Relaxed structures from a DFT study of MoO2Cl2 adsorbed on Si-terminated Mo5Si3(110)

They can include metastable forms and reference structures, such as a clean host or a free molecule. Learned potentials proposed many of the starting structures, and made any amorphous part.

A slab (Cl2Mo31O2Si24), relaxed in rev-vdW-DF2 with the first 21 atoms held:
59
Lattice="10.0396 0 0 -0.743 10.012 0 0 0 22.5" pbc="T T F"
Si 9.141 0.834 6
Si 7.344 2.503 6
Si 5.547 4.172 6
Si 3.75 5.84 6
Si 1.953 7.509 6
Si 0.156 9.178 6
Mo 6.842 0.161 7.01
Mo 1.4 1.508 7.01
Mo 3.248 3.498 7.01
Mo 7.846 4.845 7.01
Mo -0.346 6.835 7.01
Mo 4.251 8.183 7.01
Si 4.121 0.834 7.129
Si 0.527 4.172 7.129
Si 6.973 7.509 7.129
Mo 8.93 2.409 8.058
Mo 5.758 2.597 8.058
Mo 5.335 5.746 8.058
Mo 2.164 5.935 8.058
Mo 1.741 9.083 8.058
Mo 8.61 9.272 8.058
Mo 5.01 0.007 9.436
Si 0.784 0.845 9.365
Si 7.468 0.831 9.374
Mo 3.25 1.663 9.408
Mo 1.417 3.364 9.408
Si 3.891 4.19 9.387
Si 7.188 4.188 9.407
Mo -0.364 4.997 9.436
Mo 7.859 6.676 9.417
Si 0.276 7.509 9.374
Si 3.645 7.479 9.407
Mo 6.076 8.331 9.417
Mo 8.935 2.437 10.708
Mo 1.769 9.091 10.708
Mo 8.627 9.29 10.738
Mo 5.797 2.545 10.771
Mo 2.109 5.969 10.771
Mo 5.305 5.714 10.854
Mo 1.402 1.51 11.712
Mo 3.213 3.46 11.713
Si 7.009 7.548 11.665
Mo 6.841 0.166 11.788
Si 4.07 0.883 11.801
Si 0.579 4.124 11.801
Mo 7.973 4.828 11.798
Mo -0.341 6.834 11.788
Mo 4.225 8.309 11.798
Si 9.179 0.856 12.758
Si 7.453 2.493 12.791
Si 1.934 7.617 12.791
Si 0.174 9.216 12.758
Si 5.405 3.95 12.85
Si 3.539 5.682 12.851
Mo 5.949 6.407 13.61
Cl 8.462 6.059 13.948
Cl 5.416 8.887 13.948
O 5.971 4.536 14.296
O 4.082 6.292 14.296

A slab (Cl2Mo31O2Si24), relaxed in rev-vdW-DF2 with the first 21 atoms held:
59
Lattice="10.0396 0 0 -0.743 10.012 0 0 0 22.5" pbc="T T F"
Si 9.141 0.834 6
Si 7.344 2.503 6
Si 5.547 4.172 6
Si 3.75 5.84 6
Si 1.953 7.509 6
Si 0.156 9.178 6
Mo 6.842 0.161 7.01
Mo 1.4 1.508 7.01
Mo 3.248 3.498 7.01
Mo 7.846 4.845 7.01
Mo -0.346 6.835 7.01
Mo 4.251 8.183 7.01
Si 4.121 0.834 7.129
Si 0.527 4.172 7.129
Si 6.973 7.509 7.129
Mo 8.93 2.409 8.058
Mo 5.758 2.597 8.058
Mo 5.335 5.746 8.058
Mo 2.164 5.935 8.058
Mo 1.741 9.083 8.058
Mo 8.61 9.272 8.058
Mo 4.997 0.01 9.425
Si 0.774 0.835 9.378
Si 7.458 0.821 9.368
Mo 3.24 1.648 9.424
Mo 1.433 3.356 9.417
Si 3.863 4.176 9.416
Si 7.218 4.164 9.375
Mo -0.364 5.008 9.429
Mo 7.858 6.685 9.419
Si 0.296 7.506 9.396
Si 3.617 7.48 9.4
Mo 6.076 8.322 9.407
Mo 8.906 2.391 10.711
Mo 5.726 2.574 10.728
Mo 8.611 9.238 10.722
Mo 5.387 5.706 10.773
Mo 2.135 5.959 10.824
Mo 1.746 9.127 10.758
Mo 6.826 0.146 11.721
Mo 1.436 1.532 11.723
Si 0.498 4.09 11.688
Mo 4.27 8.217 11.742
Mo 3.261 3.503 11.817
Mo 7.872 4.853 11.764
Mo -0.446 6.85 11.822
Si 6.912 7.565 11.759
Si 4.112 0.853 11.857
Si 9.139 0.844 12.744
Si 7.353 2.466 12.762
Si 5.645 4.104 12.794
Si 3.889 5.95 12.791
Si 2.008 7.642 12.834
Si 0.108 9.225 12.777
Mo 1.238 5.202 13.717
O 3.183 4.77 13.811
Cl 8.825 5.885 13.964
O 1.703 6.986 14.35
Cl 0.709 3.289 14.915

A slab (Cl2Mo31O2Si24), relaxed in rev-vdW-DF2 with the first 21 atoms held:
59
Lattice="10.0396 0 0 -0.743 10.012 0 0 0 22.5" pbc="T T F"
Si 9.141 0.834 6
Si 7.344 2.503 6
Si 5.547 4.172 6
Si 3.75 5.84 6
Si 1.953 7.509 6
Si 0.156 9.178 6
Mo 6.842 0.161 7.01
Mo 1.4 1.508 7.01
Mo 3.248 3.498 7.01
Mo 7.846 4.845 7.01
Mo -0.346 6.835 7.01
Mo 4.251 8.183 7.01
Si 4.121 0.834 7.129
Si 0.527 4.172 7.129
Si 6.973 7.509 7.129
Mo 8.93 2.409 8.058
Mo 5.758 2.597 8.058
Mo 5.335 5.746 8.058
Mo 2.164 5.935 8.058
Mo 1.741 9.083 8.058
Mo 8.61 9.272 8.058
Si 0.772 0.846 9.402
Si 7.459 0.827 9.408
Mo 1.425 3.354 9.44
Si 3.905 4.16 9.367
Si 7.206 4.16 9.383
Mo -0.354 4.985 9.424
Mo 7.859 6.675 9.407
Si 0.272 7.518 9.372
Si 3.632 7.497 9.37
Mo 6.087 8.315 9.427
Mo 4.284 10.004 9.427
Mo 3.243 1.646 9.453
Mo 8.942 2.399 10.734
Mo 2.131 5.932 10.704
Mo 8.587 9.283 10.746
Mo 5.8 2.565 10.783
Mo 5.301 5.758 10.772
Mo 1.766 9.06 10.752
Mo 3.188 3.547 11.686
Mo 7.862 4.866 11.725
Mo -0.358 6.815 11.718
Si 4.132 0.808 11.755
Mo 1.402 1.478 11.804
Si 0.503 4.17 11.837
Si 7.032 7.449 11.761
Mo 4.241 8.183 11.787
Mo 6.837 0.076 11.891
Si 9.182 0.815 12.809
Si 7.459 2.566 12.82
Si 5.64 4.243 12.828
Si 3.647 5.83 12.771
Si 1.906 7.467 12.781
Si 0.148 9.14 12.758
O 3.242 1.802 12.974
Mo 5.415 1.734 13.833
Cl 5.087 9.146 13.944
O 5.045 3.616 14.255
Cl 6.514 1.438 15.836

A slab (Cl2Mo31O2Si24), relaxed in rev-vdW-DF2 with the first 21 atoms held:
59
Lattice="10.0396 0 0 -0.743 10.012 0 0 0 22.5" pbc="T T F"
Si 9.141 0.834 6
Si 7.344 2.503 6
Si 5.547 4.172 6
Si 3.75 5.84 6
Si 1.953 7.509 6
Si 0.156 9.178 6
Mo 6.842 0.161 7.01
Mo 1.4 1.508 7.01
Mo 3.248 3.498 7.01
Mo 7.846 4.845 7.01
Mo -0.346 6.835 7.01
Mo 4.251 8.183 7.01
Si 4.121 0.834 7.129
Si 0.527 4.172 7.129
Si 6.973 7.509 7.129
Mo 8.93 2.409 8.058
Mo 5.758 2.597 8.058
Mo 5.335 5.746 8.058
Mo 2.164 5.935 8.058
Mo 1.741 9.083 8.058
Mo 8.61 9.272 8.058
Mo 5.005 0.018 9.429
Si 0.77 0.846 9.384
Si 7.48 0.848 9.373
Mo 3.235 1.644 9.444
Mo 1.419 3.348 9.431
Si 3.878 4.156 9.385
Si 7.232 4.169 9.384
Mo -0.36 5 9.431
Mo 7.846 6.686 9.444
Si 0.264 7.512 9.385
Si 3.629 7.513 9.369
Mo 6.093 8.33 9.429
Mo 5.761 2.599 10.722
Mo 5.335 5.754 10.728
Mo 2.173 5.944 10.73
Mo 1.748 9.083 10.727
Mo 8.611 9.274 10.722
Mo 8.942 2.424 10.778
Mo 6.82 0.135 11.716
Si 0.572 4.218 11.736
Mo 4.26 8.193 11.731
Si 4.133 0.824 11.832
Mo 1.393 1.436 11.762
Mo 3.309 3.522 11.774
Mo 7.775 4.833 11.763
Mo -0.326 6.895 11.775
Si 6.962 7.518 11.832
Si 9.066 0.783 12.801
Si 7.296 2.422 12.805
Si 5.539 4.191 12.811
Si 3.759 5.866 12.765
Si 1.977 7.52 12.765
Si 0.174 9.169 12.811
O 1.458 3.239 12.931
O 9.568 5.029 12.93
Mo 9.512 3.042 13.845
Cl 0.577 1.837 15.478
Cl 8.242 4.067 15.48
